Relaxed surfaces of CoPd3S4 (P42/m)

Miller indices refer to the conventional cell with roughly a = 6.3 Å, c = 6.5 Å. A slab's termination, or an adsorbate's site, needn't be the most stable one. Unless it was free, the lattice is the bulk crystal's, which may come from another functional.

A (111) slab (12 Co, 36 Pd and 48 S atoms, net moment 8 μB), relaxed in PBEsol:
96
Lattice="9.092 0 0 0.5393 15.4239 0 0 0 25.2875" pbc="T T F"
Pd 0.816 2.299 7.766
S 7.615 2.15 7.888
S 2.834 1.087 7.976
S 7.684 8.712 7.99
S 3.58 10.129 8.116
S 0.369 5.522 8.265
S 5.205 13.357 8.278
Pd 2.639 5.121 8.396
S 4.962 5.121 8.361
Pd 6.166 7.119 8.435
S 0.696 12.856 8.395
Pd 7.474 12.925 8.417
Pd 1.862 14.887 8.405
Pd 0.576 7.808 8.828
Pd 4.859 0.198 8.864
Co 6.49 3.653 8.887
Co 2.177 11.374 9.086
S 5.257 10.62 9.445
Pd 7.586 10.336 9.651
S 5.153 2.267 9.784
Pd 2.873 2.674 9.81
S 2.461 6.961 9.794
S 0.798 9.9 9.752
S 7.249 14.712 9.83
Pd 8.309 0.991 9.87
S 0.58 2.906 9.939
Pd 4.087 8.646 9.876
Co 8.506 4.696 10.027
Co 4.241 12.438 9.992
S 7.207 6.356 10.284
S 2.868 14.031 10.258
Pd 5.206 5.38 10.734
Pd 0.854 13.052 10.754
S 7.917 12.023 11.334
S 3.196 4.39 11.364
Co 1.743 6.02 11.632
Co 6.519 13.714 11.633
Pd 2.594 0.296 11.778
S 7.652 3.747 11.85
Pd 7.441 8.032 11.824
Pd 1.869 9.72 11.839
S 3.43 11.45 11.782
S 0.237 0.598 11.948
Pd 6.125 1.992 11.872
S 5.097 8.342 11.946
S 4.869 0.065 12.211
S 0.636 7.806 12.212
Pd 0.539 2.82 12.644
Pd 5.355 10.532 12.644
S 5.302 5.574 13.076
S 0.982 13.258 13.075
S 0.842 5.041 13.34
S 5.613 12.722 13.341
S 2.519 1.892 13.438
Pd 4.046 3.647 13.415
Pd 8.841 11.343 13.449
Pd 7.576 5.344 13.51
S 7.28 9.613 13.505
Pd 3.269 13.031 13.463
Co 4.191 7.349 13.655
Co 8.966 15.043 13.656
S 6.975 1.25 13.924
S 2.793 9.041 13.953
Pd 0.764 8.012 14.533
Pd 4.964 0.26 14.554
S 7.841 7.032 15.03
S 3.503 14.707 15.003
Co 1.664 0.944 15.261
S 0.499 2.734 15.349
Co 6.469 8.625 15.295
Pd 1.862 4.649 15.417
Pd 6.623 12.418 15.411
Pd 7.298 2.965 15.477
S 5.018 3.373 15.504
S 3.461 6.351 15.457
S 0.82 11.163 15.535
S 8.249 14.103 15.493
Pd 3.124 10.727 15.636
S 5.453 10.444 15.843
Co 8.533 9.689 16.202
Co 3.68 1.987 16.401
Pd 5.311 5.442 16.423
Pd 1.042 13.255 16.46
S 5.209 0.519 16.926
Pd 7.531 0.519 16.891
Pd 8.847 6.176 16.882
Pd 3.236 8.139 16.871
S 0.922 8.207 16.893
Pd 4.544 13.945 16.852
S 0.71 0.118 17.023
S 5.505 7.706 17.009
S 7.13 10.934 17.171
S 7.337 4.552 17.312
S 3.026 12.352 17.298
S 2.556 3.489 17.399
Pd 0.262 3.341 17.521

A (101) slab (6 Co, 18 Pd and 24 S atoms, net moment 2.7 μB), relaxed in PBEsol:
48
Lattice="6.2354 0 0 0 9.092 0 0 0 27.6956" pbc="T T F"
S 4.713 0.012 7.339
S 4.867 4.574 7.604
Pd 4.982 6.861 7.576
Pd 3.018 1.187 8.428
S 1.724 3.033 9.045
Pd -0.001 0.219 9.144
S 1.176 7.277 9.146
Co 5.961 3.851 9.255
Pd 3.169 4.863 9.269
S 4.918 2.062 9.458
S 4.391 6.739 9.72
Pd 2.887 8.302 10.436
Co 0.003 6.074 10.568
S 1.091 0.482 11.178
S 1.84 5.128 11.181
Pd 1.478 2.831 11.382
Pd 4.647 2.526 11.7
S 5.022 4.845 11.926
S 4.365 0.219 11.952
Co 6.202 8.372 12.641
Pd 3.247 6.141 12.75
S 1.804 7.744 13.644
S 1.196 3.101 13.722
Pd 3.118 0.539 13.848
Pd 0 5.085 13.848
S 5.039 7.07 13.974
S 4.432 2.426 14.052
Pd 2.988 4.03 14.946
Co 0.034 1.799 15.055
S 1.87 0.859 15.744
S 1.214 5.325 15.769
Pd 1.588 7.645 15.996
Pd 4.757 7.34 16.314
S 5.144 0.597 16.517
S 4.395 5.042 16.514
Co 6.233 4.096 17.128
Pd 3.349 1.869 17.259
S 1.844 3.432 17.975
S 1.318 8.108 18.237
Pd 3.067 5.307 18.427
Co 0.275 6.32 18.441
S 5.059 2.894 18.549
Pd 0.001 0.859 18.552
S 4.512 7.137 18.65
Pd 3.218 8.984 19.268
Pd 1.254 3.309 20.119
S 1.368 5.597 20.092
S 1.522 1.067 20.357

A (110) slab (6 Co, 18 Pd and 24 S atoms, net moment 2.8 μB), relaxed in PBEsol with the first 19 atoms held:
48
Lattice="6.6169 0 0 0 8.8182 0 0 0 26.9539" pbc="T T F"
Pd 3.308 3.214 10.996
S 1.806 6.684 11.549
S 4.811 6.684 11.549
Co 1.654 0 11.998
Co 4.963 0 11.998
S 1.806 2.134 12.446
S 4.811 2.134 12.446
Pd 3.308 5.604 13
Pd 0 3.407 13.193
S 1.502 8.37 14.132
S 5.115 8.37 14.132
Pd 3.308 2.205 14.202
Pd 0 6.614 14.202
S 1.502 4.858 14.273
S 5.115 4.858 14.273
Pd 0 1.002 15.212
Pd 3.308 7.623 15.405
S 1.806 2.275 15.958
S 4.811 2.275 15.958
S 2.244 2.743 6.999
S 4.373 2.743 6.999
S 1.692 6.558 7.904
S 4.925 6.558 7.904
Co 2.216 4.558 8.06
Co 4.401 4.558 8.06
Pd 3.308 1.368 8.641
Pd 0 7.738 8.861
Pd 0 2.159 9.706
Pd 3.308 6.493 9.672
S 1.533 0.435 9.841
S 5.084 0.435 9.841
S 1.461 3.932 9.877
S 5.156 3.932 9.877
Pd 0 5.459 10.801
Co 1.883 4.357 16.45
Co 4.734 4.357 16.45
S 1.815 6.547 16.933
S 4.802 6.547 16.933
Pd 3.308 1.16 17.307
Pd 0 8.08 17.625
Pd 0 5.432 17.999
Pd 3.308 7.461 18.389
S 1.565 3.833 18.546
S 5.052 3.833 18.546
Pd 0 2.099 18.712
S 1.683 0.404 18.853
S 4.934 0.404 18.853
Pd 3.308 2.675 19.43
